Relaxed structures from a DFT study of interstitial H in amorphous Ga-Zn oxide (Ga:Zn = 1:2)

They can include metastable forms and reference structures, such as a clean host or a free molecule. Learned potentials proposed many of the starting structures, and made any amorphous part.

A periodic cell (Ga24HO84Zn48, charge +1), relaxed in r2SCAN:
157
Lattice="12.5606 0 0 0 12.5606 0 0 0 12.5606" pbc="T T T"
O 4.487 5.89 0.283
Zn 7.945 7.307 0.296
Zn 3.88 10.059 0.309
Zn 1.391 4.153 0.38
Zn 5.308 0.22 0.452
O 1.996 10.71 0.459
O 12.062 3.786 0.617
Ga 5.997 4.88 0.755
Ga 8.143 11.701 0.988
O 0.269 0.333 1.081
O 3.631 0.982 1.143
O 9.449 8.249 1.059
Zn 0.937 9.258 1.259
O 6.925 0.467 1.406
Ga 11.381 11.759 1.401
Zn 2.881 6.459 1.504
Zn 0.025 2.121 1.632
O 3.79 8.162 1.622
O 11.624 9.93 1.617
Ga 3.654 2.742 1.747
O 6.904 6.212 1.703
Zn 2.251 12.226 1.709
O 7.325 10.246 1.759
O 5.515 3.511 1.882
O 9.668 12.165 1.896
Zn 5.655 7.73 2.003
O 4.211 10.81 2.114
O 1.733 3.088 2.16
Zn 11.233 4.531 2.207
Zn 10.358 7.318 2.361
Ga 5.852 10.498 2.81
O 11.365 2.66 3.012
Zn 8.263 9.098 2.965
O 1.189 8.777 3.097
Zn 3.09 9.332 3.085
O 9.354 4.573 3.208
O 2.182 5.818 3.161
O 11.635 6.217 3.162
Zn 6.889 0.846 3.268
Zn 7.857 5.853 3.399
Zn 12.009 9.723 3.534
Zn 9.5 2.716 3.553
O 6.074 8.796 3.596
O 11.792 11.728 3.623
O 3.808 3.202 3.666
Ga 2.201 4.087 3.694
O 2.268 12.28 3.661
Ga 5.59 3.656 3.768
O 8.912 7.472 3.765
Zn 0.799 7.012 3.904
Zn 9.804 11.914 3.916
O 6.014 11.802 4.102
O 8.818 1.097 4.199
O 6.252 2.138 4.545
O 6.386 5.148 4.482
O 8.772 10.336 4.478
Zn 3.953 11.837 4.565
Ga 0.74 12.146 4.63
Zn 12.221 2.645 4.703
Zn 10.355 5.565 4.716
O 3.572 9.88 4.871
O 1.404 3.565 5.23
O 11.38 9.037 5.155
Zn 9.478 8.542 5.446
Zn 5.085 8.744 5.353
Zn 7.225 11.014 5.464
O 0.379 1.109 5.595
O 11.276 4.081 5.57
O 4.428 6.977 5.727
O 0.881 6.831 5.849
Zn 7.991 1.456 5.865
O 0.979 10.872 6.027
Ga 5.891 5.987 6.088
Zn 5.176 1.754 6.231
Zn 0.494 4.938 6.191
O 10.059 6.745 6.22
O 4.41 12.522 6.32
Zn 2.446 9.756 6.438
Zn 1.954 1.969 6.517
Ga 11.928 10.119 6.528
Zn 2.721 6.876 6.658
O 5.954 10.024 6.695
O 10.974 11.693 6.759
O 8.039 12.256 6.793
O 7.198 7.088 6.859
O 3.648 2.608 6.98
O 8.719 4.413 7.121
Zn 11.809 7.169 7.086
O 6.882 2.11 7.226
Zn 11.899 0.773 7.309
O 5.55 4.649 7.331
O 9.018 9.392 7.293
Zn 10.614 3.913 7.393
Ga 8.745 6.235 7.542
Ga 9.347 11.261 7.506
Ga 5.1 11.449 7.613
O 2.939 8.516 7.693
O 2.454 5.204 7.772
Zn 7.134 8.917 7.813
O 12.121 5.286 7.922
O 10.656 2.088 8.003
Ga 7.154 3.845 7.993
Ga 3.897 4.064 8.044
O 11.827 8.959 7.973
O 1.099 1.141 8.15
Zn 7.457 0.997 8.839
O 9.787 7.073 8.845
Ga 10.176 8.968 8.926
Ga 1.046 5.319 9.031
O 3.766 11.448 8.988
O 6.277 12.033 8.972
O 7.497 5.467 9.147
H 0.426 10.08 9.145
Zn 2.003 12.228 9.067
O 9.866 10.821 9.227
Zn 3.075 7.968 9.482
O 7.285 2.894 9.616
Zn 6.323 6.863 9.619
O 6.788 8.712 9.667
O 0.902 10.717 9.708
Ga 10.201 2.059 9.798
Zn 0.868 2.203 9.753
O 4.069 3.718 9.826
O 1.377 6.957 9.8
O 9.011 0.703 10.051
O 4.484 6.655 10.208
O 0.926 4.019 10.324
Ga 4.972 12.04 10.284
O 9.81 3.765 10.414
Zn 5.622 2.867 10.642
Ga 8.088 4.455 10.678
Ga 10.046 6.795 10.683
O 1.768 0.685 10.819
O 11.743 1.821 10.78
O 10.217 8.637 10.784
Ga 9.612 11.689 10.814
O 4.932 1.116 11.166
Zn 3.547 4.959 11.223
Zn 11.581 4.013 11.291
O 11.58 6.015 11.285
O 3.323 8.805 11.33
Zn 6.801 9.774 11.295
Zn 1.572 9.876 11.263
Ga 0.612 6.902 11.473
Zn 0.032 0.224 11.597
O 8.64 6.058 11.575
Zn 3.095 1.634 11.739
O 6.64 4.105 11.823
O 5.264 11.072 11.831
O 8.22 11.055 11.827
Ga 4.59 7.532 11.869
O 11.082 11.543 11.963
O 0.305 8.576 12.126
O 3.202 3.402 12.536
O 1.858 5.965 12.46
O 6.196 8.241 12.486
Zn 10.851 9.23 12.474

A periodic cell (Ga24HO84Zn48, charge +1), relaxed in HSE06:
157
Lattice="12.5606 0 0 0 12.5606 0 0 0 12.5606" pbc="T T T"
O 4.493 5.89 0.278
Zn 7.947 7.294 0.291
Zn 3.876 10.064 0.302
Zn 5.317 0.233 0.436
Zn 1.39 4.156 0.399
O 1.995 10.71 0.463
O 12.062 3.784 0.62
Ga 5.996 4.876 0.754
O 9.457 8.222 1.046
Ga 8.138 11.7 0.989
O 0.249 0.332 1.084
O 3.635 0.984 1.142
Zn 0.922 9.275 1.258
O 6.925 0.465 1.405
Ga 11.364 11.752 1.359
Zn 2.886 6.459 1.5
Zn 0.018 2.121 1.639
O 3.792 8.159 1.615
O 11.615 9.938 1.616
Ga 3.652 2.74 1.745
O 6.899 6.208 1.698
Zn 2.258 12.225 1.717
O 7.326 10.251 1.766
O 5.51 3.515 1.882
O 9.668 12.165 1.885
Zn 5.656 7.735 1.988
O 4.209 10.803 2.112
O 1.732 3.081 2.164
Zn 11.226 4.526 2.206
Zn 10.334 7.311 2.382
Ga 5.848 10.503 2.804
O 11.366 2.662 3.021
Zn 8.232 9.105 3.002
O 2.18 5.805 3.149
O 1.189 8.774 3.09
Zn 3.09 9.33 3.079
O 9.347 4.572 3.203
O 11.629 6.21 3.157
Zn 6.886 0.842 3.271
Zn 7.846 5.846 3.393
Zn 9.499 2.709 3.523
Zn 12.034 9.745 3.541
O 6.069 8.802 3.585
O 11.795 11.727 3.649
O 3.808 3.207 3.652
Ga 2.203 4.082 3.691
O 2.263 12.274 3.671
Ga 5.586 3.653 3.764
O 8.896 7.471 3.768
Zn 0.799 7.003 3.889
Zn 9.808 11.918 3.902
O 6.014 11.797 4.096
O 8.808 1.101 4.19
O 6.245 2.142 4.54
O 6.378 5.141 4.482
O 8.771 10.345 4.484
Zn 3.953 11.829 4.572
Ga 0.739 12.15 4.644
Zn 12.229 2.65 4.708
Zn 10.363 5.554 4.714
O 3.573 9.872 4.87
O 1.409 3.569 5.226
O 11.383 9.048 5.155
Zn 9.491 8.543 5.446
Zn 5.086 8.744 5.351
Zn 7.222 11.022 5.467
O 0.383 1.114 5.6
O 11.283 4.081 5.576
O 4.439 6.974 5.729
O 0.887 6.827 5.836
Zn 7.994 1.45 5.865
O 0.974 10.869 6.031
Ga 5.894 5.979 6.089
Zn 5.182 1.763 6.24
Zn 0.496 4.942 6.187
O 10.06 6.742 6.214
O 4.427 12.526 6.317
Zn 2.44 9.746 6.429
Zn 1.958 1.976 6.529
Ga 11.923 10.123 6.53
Zn 2.727 6.867 6.657
O 5.951 10.03 6.698
O 10.98 11.691 6.793
O 8.05 12.255 6.794
O 7.194 7.079 6.865
O 3.653 2.617 6.988
O 8.723 4.421 7.132
Zn 11.815 7.174 7.073
O 6.895 2.119 7.224
Zn 11.904 0.78 7.315
O 5.556 4.648 7.335
O 9.02 9.392 7.289
Zn 10.618 3.919 7.394
Ga 8.747 6.24 7.534
Ga 9.348 11.253 7.51
Ga 5.104 11.458 7.613
O 2.93 8.507 7.688
O 2.463 5.203 7.781
Zn 7.136 8.919 7.809
O 12.132 5.297 7.916
O 10.671 2.1 8.017
Ga 7.16 3.85 7.998
O 11.822 8.962 7.97
Ga 3.905 4.067 8.051
O 1.106 1.144 8.152
Zn 7.459 1.004 8.841
O 9.776 7.076 8.84
Ga 10.177 8.965 8.924
Ga 1.048 5.323 9.027
O 3.771 11.467 8.98
O 6.272 12.046 8.968
Zn 1.997 12.231 9.086
O 7.494 5.458 9.155
H 0.422 10.089 9.157
O 9.831 10.806 9.233
Zn 3.08 7.954 9.476
O 7.283 2.895 9.615
Zn 6.33 6.864 9.619
O 6.788 8.713 9.66
O 0.911 10.709 9.72
Ga 10.2 2.062 9.804
Zn 0.861 2.205 9.755
O 4.079 3.728 9.831
O 1.383 6.949 9.81
O 9.022 0.7 10.04
O 4.492 6.66 10.213
O 0.924 4.025 10.309
Ga 4.972 12.046 10.276
O 9.802 3.755 10.431
Zn 5.628 2.874 10.646
Ga 8.088 4.453 10.682
Ga 10.047 6.79 10.671
O 1.765 0.702 10.825
O 11.739 1.834 10.782
O 10.232 8.625 10.774
Ga 9.602 11.687 10.811
O 4.934 1.117 11.159
Zn 3.54 4.96 11.228
Zn 11.581 4.012 11.295
O 11.579 6.012 11.274
O 3.326 8.803 11.329
Zn 6.795 9.776 11.289
Zn 1.567 9.851 11.272
Ga 0.61 6.888 11.474
Zn 0.027 0.247 11.604
O 8.643 6.059 11.562
Zn 3.106 1.636 11.741
O 6.655 4.096 11.837
O 5.257 11.08 11.818
O 8.215 11.062 11.829
Ga 4.589 7.532 11.869
O 11.074 11.56 11.949
O 0.304 8.555 12.137
O 3.197 3.401 12.545
O 1.856 5.96 12.464
O 6.194 8.237 12.48
Zn 10.849 9.189 12.482

A periodic cell (Ga24HO84Zn48, charge +1), relaxed in r2SCAN:
157
Lattice="12.5606 0 0 0 12.5606 0 0 0 12.5606" pbc="T T T"
O 4.516 5.92 0.049
Zn 10.895 9.006 0.059
Zn 7.944 7.234 0.318
Zn 3.918 9.928 0.33
O 2.066 10.683 0.439
O 12.269 3.78 0.638
Zn 5.214 12.552 0.556
Ga 5.891 4.89 0.746
O 3.575 0.95 1.03
Ga 8.117 11.719 0.993
O 0.301 0.376 1.109
O 9.517 8.054 1.067
Zn 2.874 6.532 1.153
Zn 0.94 9.345 1.299
Ga 11.35 11.848 1.392
O 6.835 0.406 1.475
Ga 3.569 2.734 1.454
O 3.782 8.221 1.556
O 11.598 10.009 1.568
Zn 0.286 2.176 1.749
O 6.831 6.175 1.705
O 7.343 10.231 1.745
Zn 2.227 12.207 1.677
O 9.634 12.285 1.846
Zn 5.655 7.799 1.942
O 5.053 3.758 2.019
O 4.331 10.907 2.048
Zn 11.418 4.523 2.276
O 2.045 2.959 2.43
Zn 10.324 7.204 2.509
O 2.134 5.976 2.792
Ga 5.919 10.574 2.87
O 11.533 2.668 3.029
Zn 3.118 9.333 3.028
O 9.479 4.663 3.075
O 1.161 8.958 3.131
Zn 8.226 9.154 3.064
Zn 6.85 0.854 3.348
Zn 7.926 5.816 3.325
O 11.715 6.218 3.298
Zn 11.882 9.776 3.487
Ga 2.185 4.376 3.599
O 6.08 8.824 3.559
O 11.731 11.799 3.583
O 2.258 12.249 3.61
Zn 9.702 2.835 3.799
Zn 0.891 7.132 3.791
O 8.836 7.509 3.798
Zn 9.737 12.056 3.848
Ga 5.452 3.779 3.874
O 8.718 1.225 4.219
O 5.751 2.071 4.34
O 5.971 11.8 4.262
O 8.694 10.54 4.383
O 6.597 5.056 4.52
O 3.771 4.147 4.593
Zn 3.901 11.761 4.555
Ga 0.718 12.129 4.564
Zn 12.345 2.689 4.81
Zn 10.44 5.45 4.767
O 3.557 9.816 4.808
O 0.999 4.16 4.925
O 11.239 8.985 5.045
Zn 5.133 8.807 5.338
H 3.568 3.557 5.39
O 10.725 3.609 5.404
Zn 9.41 8.432 5.502
O 0.553 1.1 5.609
O 4.62 6.986 5.605
O 1.382 7.286 5.687
Zn 7.312 11.018 5.653
O 0.941 10.753 5.852
Zn 8.179 1.406 6.004
Ga 5.992 5.931 6.054
Zn 2.155 9.266 6.079
Zn 5.124 1.631 6.155
Zn 0.826 5.503 6.181
O 9.931 6.602 6.227
Ga 11.909 10.017 6.388
O 3.988 12.532 6.413
Zn 2.27 1.185 6.741
O 3.515 2.655 6.714
Zn 3.094 6.911 6.725
O 5.843 10.085 6.712
O 11.016 11.609 6.742
O 8.731 9.517 6.997
O 8.185 12.304 7.035
O 6.777 2.025 7.096
O 7.105 7.013 7.111
Zn 11.896 0.715 7.23
O 8.637 4.263 7.189
O 5.512 4.571 7.242
Zn 10.582 3.82 7.294
Ga 8.654 6.069 7.628
Zn 11.328 7.069 7.578
O 3.118 8.638 7.627
Ga 9.456 11.11 7.579
Ga 4.757 11.311 7.626
O 12.174 5.235 7.697
O 2.485 5.253 7.697
Ga 3.86 3.998 7.935
O 11.837 8.897 7.851
Zn 7.114 9.048 7.899
Ga 7.05 3.708 8.001
O 10.747 2.06 8.051
O 1.049 0.838 8.209
Zn 7.385 0.825 8.747
O 9.865 6.702 8.841
Ga 1.027 5.305 8.938
O 6.049 11.983 8.863
O 3.561 11.337 9.102
O 7.355 5.319 9.192
Zn 6.24 6.843 9.258
O 10.111 10.826 9.297
Zn 1.709 11.891 9.271
Zn 2.947 8.025 9.383
Ga 11.527 9.616 9.521
O 7.208 2.725 9.572
O 1.174 7.014 9.625
Zn 0.77 2.114 9.65
O 4.109 3.624 9.692
O 6.632 8.693 9.678
Ga 10.12 2.03 9.791
O 0.545 10.474 9.924
O 8.957 0.649 10.002
O 4.427 6.636 9.964
O 1.059 3.943 10.147
Ga 4.886 11.94 10.284
O 9.646 3.661 10.535
Zn 5.602 2.734 10.628
Ga 10.078 6.783 10.627
Ga 7.984 4.449 10.729
O 1.641 0.646 10.81
O 11.684 1.951 10.804
O 10.65 8.567 10.774
Ga 9.596 11.713 10.84
Zn 3.614 4.976 10.994
O 4.911 1.008 11.162
O 3.329 8.736 11.239
O 11.572 5.878 11.26
Zn 6.815 9.75 11.299
Zn 1.594 9.768 11.318
Ga 0.568 6.855 11.379
Zn 11.291 3.918 11.514
O 8.634 6.082 11.522
Zn 3.086 1.483 11.607
Ga 4.721 7.528 11.583
Zn 12.512 0.351 11.666
O 5.246 10.971 11.809
O 8.215 11.03 11.826
O 6.596 3.968 11.914
O 11.046 11.689 11.981
O 1.963 5.906 12.104
Zn 1.322 4.077 12.213
O 3.128 3.331 12.306
O 0.383 8.42 12.273
O 6.215 8.204 12.457

A periodic cell (Ga24HO84Zn48, charge +1), relaxed in r2SCAN:
157
Lattice="12.5606 0 0 0 12.5606 0 0 0 12.5606" pbc="T T T"
O 4.509 5.934 0.048
Zn 10.902 9.005 0.053
Zn 7.945 7.225 0.301
Zn 3.92 9.94 0.344
O 2.069 10.695 0.441
Zn 5.221 0.001 0.613
O 12.207 3.736 0.567
Ga 5.892 4.903 0.736
O 3.566 0.963 1.035
O 9.542 8.012 1.019
Ga 8.118 11.716 1.036
O 0.289 0.39 1.081
Zn 2.877 6.55 1.159
Zn 0.936 9.361 1.297
Ga 11.337 11.869 1.4
Ga 3.566 2.75 1.454
O 6.833 0.378 1.575
O 3.788 8.238 1.561
O 11.592 10.026 1.556
Zn 0.27 2.182 1.735
O 6.833 6.186 1.696
Zn 2.211 12.223 1.674
O 7.357 10.213 1.776
Zn 5.668 7.823 1.942
O 9.627 12.294 1.897
O 5.045 3.778 2.008
O 4.337 10.927 2.058
Zn 11.358 4.503 2.218
O 2.024 2.994 2.403
Zn 10.319 7.211 2.494
O 2.132 5.995 2.797
Ga 5.925 10.603 2.882
O 11.516 2.671 3.012
Zn 3.116 9.336 3.037
O 9.459 4.636 3.074
O 1.154 8.961 3.128
Zn 8.186 9.164 3.152
Zn 7.923 5.813 3.318
O 11.704 6.198 3.265
Zn 6.939 0.867 3.477
Zn 11.87 9.78 3.475
Ga 2.181 4.392 3.597
O 6.069 8.84 3.574
O 11.733 11.8 3.586
O 2.256 12.259 3.608
Zn 9.687 2.819 3.821
Zn 0.866 7.134 3.788
O 8.843 7.504 3.795
Ga 5.446 3.779 3.865
Zn 9.74 12.066 3.908
O 5.699 2.065 4.311
O 5.968 11.807 4.29
O 8.768 1.225 4.396
O 8.687 10.547 4.449
O 6.581 5.067 4.505
O 3.765 4.155 4.588
Zn 3.902 11.78 4.561
Ga 0.72 12.127 4.563
Zn 10.444 5.45 4.742
Zn 12.349 2.693 4.779
O 3.549 9.831 4.814
O 1.006 4.155 4.929
O 11.244 8.978 5.036
H 3.574 3.55 5.375
O 10.742 3.615 5.404
Zn 5.128 8.823 5.353
Zn 9.416 8.426 5.514
O 0.544 1.106 5.599
O 4.604 7 5.608
O 1.355 7.28 5.692
Zn 7.291 11.108 5.683
O 0.939 10.761 5.86
Ga 5.979 5.94 6.04
Zn 2.152 9.274 6.082
Zn 5.207 1.631 6.161
Zn 0.809 5.495 6.184
O 9.948 6.591 6.219
Zn 8.651 1.489 6.345
Ga 11.907 10.012 6.383
O 3.995 12.543 6.421
Zn 2.28 1.191 6.725
O 3.549 2.639 6.714
Zn 3.074 6.913 6.721
O 5.838 10.098 6.727
O 10.999 11.592 6.738
O 6.882 2.021 7.064
O 7.1 7.027 7.078
O 8.779 9.446 7.063
O 8.192 12.264 7.088
Zn 11.861 0.718 7.194
O 8.637 4.284 7.169
O 5.505 4.568 7.222
Zn 10.579 3.872 7.287
Ga 8.641 6.088 7.62
Zn 11.321 7.08 7.576
O 3.108 8.64 7.627
Ga 9.456 11.062 7.605
Ga 4.732 11.311 7.64
O 2.466 5.244 7.695
O 12.156 5.206 7.708
O 10.368 1.937 7.794
Ga 3.857 3.997 7.923
O 11.851 8.902 7.857
Zn 7.105 9.048 7.89
Ga 7.048 3.706 7.964
O 1.005 0.864 8.18
Zn 7.329 0.818 8.732
O 9.863 6.706 8.832
Ga 1.02 5.308 8.944
O 6.013 11.982 8.88
O 3.528 11.357 9.117
O 7.346 5.34 9.157
Zn 6.236 6.86 9.266
O 10.132 10.858 9.323
Zn 1.677 11.916 9.263
Zn 2.949 8.029 9.384
Ga 11.529 9.627 9.526
Zn 0.818 2.138 9.628
O 7.185 2.755 9.563
O 1.176 7.015 9.624
Ga 10.014 2.013 9.667
O 4.075 3.634 9.688
O 6.618 8.709 9.68
O 0.536 10.499 9.941
O 8.873 0.649 10.021
O 4.422 6.643 9.967
O 0.989 3.957 10.172
Ga 4.859 11.954 10.306
O 9.652 3.679 10.398
O 11.629 1.908 10.584
Zn 5.58 2.751 10.621
Ga 10.071 6.787 10.62
Ga 7.976 4.447 10.684
O 1.617 0.685 10.803
O 10.651 8.569 10.767
Ga 9.563 11.734 10.855
Zn 3.607 4.986 11.001
O 4.902 1.026 11.174
O 11.569 5.882 11.239
O 3.332 8.749 11.238
Zn 1.603 9.782 11.317
Zn 6.806 9.766 11.305
Zn 11.333 3.897 11.361
Ga 0.559 6.863 11.377
O 8.627 6.068 11.498
Zn 12.465 0.384 11.623
Zn 3.077 1.482 11.624
Ga 4.721 7.541 11.584
O 5.241 10.992 11.83
O 6.591 3.987 11.895
O 8.205 11.035 11.861
O 11.007 11.747 11.999
O 1.95 5.914 12.117
O 3.114 3.342 12.303
Zn 1.313 4.093 12.269
O 0.387 8.433 12.266
O 6.217 8.213 12.457

A periodic cell (Ga24HO84Zn48, charge +1), relaxed in HSE06:
157
Lattice="12.5606 0 0 0 12.5606 0 0 0 12.5606" pbc="T T T"
O 4.509 5.918 0.057
Zn 10.895 8.979 0.064
Zn 7.939 7.224 0.313
Zn 3.904 9.952 0.324
O 2.052 10.691 0.441
Zn 5.234 0.041 0.506
O 12.268 3.79 0.639
Ga 5.881 4.89 0.749
O 3.582 0.957 1.022
O 9.527 8.017 1.049
Ga 8.112 11.721 0.993
O 0.283 0.383 1.115
Zn 2.865 6.527 1.16
Zn 0.917 9.364 1.293
Ga 3.56 2.737 1.448
Ga 11.338 11.847 1.372
O 6.834 0.41 1.467
O 3.777 8.219 1.536
O 11.584 10.017 1.566
O 6.818 6.176 1.699
Zn 2.234 12.217 1.681
Zn 0.272 2.184 1.751
O 7.335 10.243 1.751
O 9.63 12.289 1.834
Zn 5.647 7.811 1.931
O 5.044 3.757 2.017
O 4.303 10.893 2.061
Zn 11.412 4.53 2.277
O 2.044 2.955 2.428
Zn 10.292 7.199 2.529
O 2.128 5.963 2.792
Ga 5.902 10.59 2.859
O 11.523 2.679 3.028
Zn 3.113 9.342 3.014
O 9.464 4.679 3.071
O 1.158 8.95 3.116
Zn 8.19 9.179 3.108
Zn 6.841 0.864 3.343
Zn 7.905 5.823 3.325
O 11.704 6.219 3.298
O 6.066 8.842 3.549
Zn 11.908 9.8 3.493
Ga 2.179 4.367 3.596
O 11.728 11.807 3.591
O 2.244 12.261 3.616
Zn 9.693 2.848 3.784
Zn 0.887 7.125 3.783
O 8.812 7.52 3.802
Zn 9.733 12.074 3.833
Ga 5.44 3.786 3.87
O 8.706 1.242 4.213
O 5.959 11.809 4.249
O 5.745 2.084 4.334
O 8.679 10.574 4.384
O 6.58 5.058 4.52
O 3.762 4.143 4.589
Zn 3.888 11.759 4.557
Ga 0.709 12.139 4.571
Zn 12.335 2.697 4.807
Zn 10.438 5.444 4.766
O 3.543 9.816 4.804
O 0.994 4.161 4.916
O 11.227 9.006 5.039
Zn 5.119 8.817 5.33
H 3.567 3.565 5.389
O 10.71 3.603 5.404
Zn 9.417 8.422 5.511
O 0.544 1.107 5.612
O 4.635 6.993 5.616
O 1.385 7.274 5.676
Zn 7.301 11.037 5.654
O 0.922 10.749 5.841
Zn 8.183 1.41 6.005
Ga 5.996 5.931 6.061
Zn 2.143 9.266 6.075
Zn 5.122 1.651 6.15
Zn 0.856 5.487 6.191
O 9.932 6.596 6.229
Ga 11.892 10.025 6.388
O 3.988 12.546 6.408
Zn 2.268 1.201 6.741
O 3.513 2.672 6.716
Zn 3.094 6.922 6.712
O 5.833 10.1 6.71
O 11.015 11.613 6.769
O 8.726 9.527 6.99
O 8.189 12.312 7.037
O 6.779 2.036 7.09
O 7.112 7.007 7.109
Zn 11.899 0.72 7.24
O 8.637 4.268 7.203
O 5.514 4.574 7.245
Zn 10.581 3.822 7.293
Ga 8.654 6.07 7.628
Zn 11.323 7.07 7.584
O 3.1 8.634 7.626
Ga 9.449 11.11 7.583
Ga 4.755 11.331 7.619
O 12.188 5.246 7.693
O 2.49 5.26 7.701
O 11.823 8.905 7.849
Ga 3.863 4.007 7.937
Zn 7.105 9.048 7.881
Ga 7.049 3.713 8.005
O 10.771 2.079 8.077
O 1.055 0.847 8.21
Zn 7.383 0.831 8.742
O 9.864 6.686 8.841
Ga 1.029 5.311 8.937
O 6.037 12 8.855
O 3.559 11.355 9.088
O 7.344 5.315 9.199
Zn 6.253 6.856 9.291
O 10.093 10.819 9.302
Zn 1.7 11.898 9.279
Zn 2.954 8.021 9.383
Ga 11.52 9.624 9.517
O 7.198 2.725 9.567
O 1.177 7.01 9.633
Zn 0.751 2.118 9.652
O 4.112 3.641 9.691
O 6.657 8.703 9.67
Ga 10.117 2.036 9.803
O 0.54 10.472 9.924
O 8.965 0.65 9.991
O 4.435 6.653 9.988
O 1.072 3.948 10.135
Ga 4.876 11.947 10.27
Zn 5.599 2.745 10.624
O 9.621 3.645 10.567
Ga 10.077 6.786 10.623
Ga 7.974 4.454 10.734
O 1.629 0.658 10.812
O 11.677 1.97 10.815
O 10.66 8.562 10.766
Ga 9.586 11.716 10.838
Zn 3.612 4.987 10.995
O 4.899 1.015 11.146
O 3.323 8.75 11.237
O 11.567 5.879 11.256
Zn 1.575 9.761 11.328
Zn 6.803 9.757 11.295
Ga 0.561 6.853 11.377
Zn 11.26 3.925 11.539
O 8.63 6.088 11.507
Zn 3.078 1.493 11.603
Ga 4.694 7.537 11.612
Zn 12.502 0.377 11.679
O 5.236 10.99 11.798
O 8.206 11.044 11.827
O 6.593 3.973 11.921
O 11.034 11.71 11.973
O 1.957 5.912 12.104
Zn 1.312 4.088 12.193
O 3.114 3.332 12.308
O 0.376 8.409 12.278
O 6.208 8.205 12.45

A periodic cell (Ga24HO84Zn48, charge +1), relaxed in r2SCAN:
157
Lattice="12.5606 0 0 0 12.5606 0 0 0 12.5606" pbc="T T T"
O 4.522 5.918 0.063
Zn 10.896 9.007 0.065
Zn 7.945 7.232 0.324
Zn 3.916 9.935 0.339
O 2.059 10.673 0.45
Zn 5.243 0.022 0.509
O 12.294 3.769 0.647
Ga 5.909 4.88 0.73
O 3.587 0.925 1.016
Ga 8.113 11.723 1.013
O 0.306 0.379 1.121
Zn 2.854 6.537 1.139
O 9.517 8.052 1.07
Zn 0.93 9.339 1.315
Ga 11.352 11.854 1.405
O 6.825 0.406 1.493
Ga 3.612 2.707 1.455
O 3.778 8.201 1.566
O 11.592 10.012 1.574
O 6.833 6.164 1.71
Zn 2.235 12.201 1.681
Zn 0.326 2.178 1.77
O 7.337 10.232 1.761
Zn 5.655 7.795 1.941
O 9.634 12.293 1.853
O 5.136 3.689 1.974
O 4.307 10.87 2.078
Zn 11.434 4.524 2.282
O 2.119 2.922 2.483
Zn 10.316 7.208 2.516
O 1.944 5.957 2.678
Ga 5.909 10.57 2.882
O 11.561 2.67 3.039
Zn 3.103 9.345 3.022
O 9.488 4.641 3.07
Zn 8.216 9.153 3.082
O 1.148 8.969 3.15
Zn 7.947 5.803 3.317
O 11.684 6.217 3.327
Zn 6.785 0.879 3.369
Zn 11.861 9.78 3.494
Ga 2.171 4.403 3.562
O 6.078 8.81 3.568
O 11.715 11.799 3.592
O 2.244 12.212 3.612
Zn 9.721 2.82 3.801
Ga 5.468 3.811 3.845
Zn 0.848 7.143 3.796
O 8.828 7.506 3.806
Zn 9.714 12.061 3.85
O 8.681 1.236 4.21
O 5.602 2.087 4.309
O 5.962 11.8 4.269
O 3.873 4.634 4.357
O 8.687 10.54 4.396
O 6.663 5.022 4.55
H 4.035 5.582 4.625
Zn 3.884 11.735 4.569
Ga 0.708 12.114 4.573
Zn 12.376 2.686 4.821
Zn 10.43 5.436 4.778
O 3.557 9.775 4.817
O 1.059 4.134 4.934
O 11.237 8.963 5.048
Zn 5.121 8.757 5.33
O 10.745 3.598 5.406
Zn 9.406 8.414 5.516
O 0.539 1.079 5.623
O 4.609 6.878 5.556
O 1.426 7.256 5.673
Zn 7.295 11.006 5.66
O 0.934 10.731 5.857
Zn 8.175 1.383 6.007
Ga 6.051 5.9 6.082
Zn 2.145 9.239 6.073
Zn 5.057 1.669 6.157
Zn 0.862 5.472 6.19
O 9.925 6.588 6.239
Ga 11.899 10.004 6.39
O 3.971 12.488 6.406
O 5.833 10.043 6.707
O 10.999 11.591 6.737
Zn 2.243 1.152 6.775
Zn 3.11 6.902 6.777
O 3.502 2.552 6.881
O 8.729 9.501 7.009
O 8.175 12.287 7.044
O 6.758 2.011 7.065
O 7.11 7.018 7.115
Zn 11.865 0.7 7.232
O 8.632 4.256 7.18
O 5.511 4.556 7.248
Zn 10.579 3.807 7.293
Ga 8.657 6.056 7.649
Zn 11.333 7.05 7.58
O 3.145 8.629 7.627
Ga 9.448 11.094 7.589
Ga 4.743 11.284 7.615
O 12.186 5.223 7.69
O 2.491 5.251 7.714
Ga 3.85 3.97 7.939
O 11.832 8.882 7.852
Zn 7.11 9.051 7.914
O 10.715 2.046 8.05
Ga 7.048 3.68 7.984
O 0.997 0.796 8.229
Zn 7.368 0.805 8.737
Ga 1.027 5.296 8.947
O 9.879 6.682 8.853
O 6.043 11.949 8.854
O 3.552 11.312 9.104
O 7.365 5.313 9.183
Zn 6.26 6.841 9.3
O 10.111 10.818 9.307
Zn 1.702 11.873 9.282
Zn 2.952 8.034 9.396
Ga 11.524 9.603 9.522
Zn 0.758 2.096 9.647
O 7.211 2.704 9.552
O 1.17 7.016 9.618
O 4.122 3.662 9.714
O 6.659 8.69 9.698
Ga 10.104 2.019 9.795
O 0.546 10.447 9.929
O 8.944 0.635 10.008
O 4.441 6.66 9.976
O 1.034 3.926 10.149
Ga 4.878 11.927 10.272
O 9.652 3.657 10.538
Zn 5.603 2.741 10.609
Ga 10.086 6.774 10.639
Ga 7.997 4.45 10.722
O 1.642 0.639 10.816
O 11.672 1.937 10.806
O 10.656 8.557 10.783
Ga 9.598 11.709 10.851
Zn 3.62 4.995 11.001
O 4.915 1.005 11.14
O 11.576 5.867 11.274
O 3.327 8.74 11.254
Zn 1.584 9.76 11.336
Zn 6.821 9.754 11.314
Ga 0.569 6.85 11.375
Zn 11.315 3.898 11.51
O 8.63 6.086 11.521
Zn 3.089 1.488 11.599
Ga 4.718 7.534 11.606
Zn 12.515 0.353 11.68
O 5.245 10.974 11.811
O 8.218 11.031 11.847
O 6.608 3.97 11.89
O 11.05 11.687 11.992
O 1.984 5.9 12.064
Zn 1.338 4.074 12.212
O 3.133 3.321 12.324
O 0.385 8.402 12.291
O 6.217 8.209 12.473
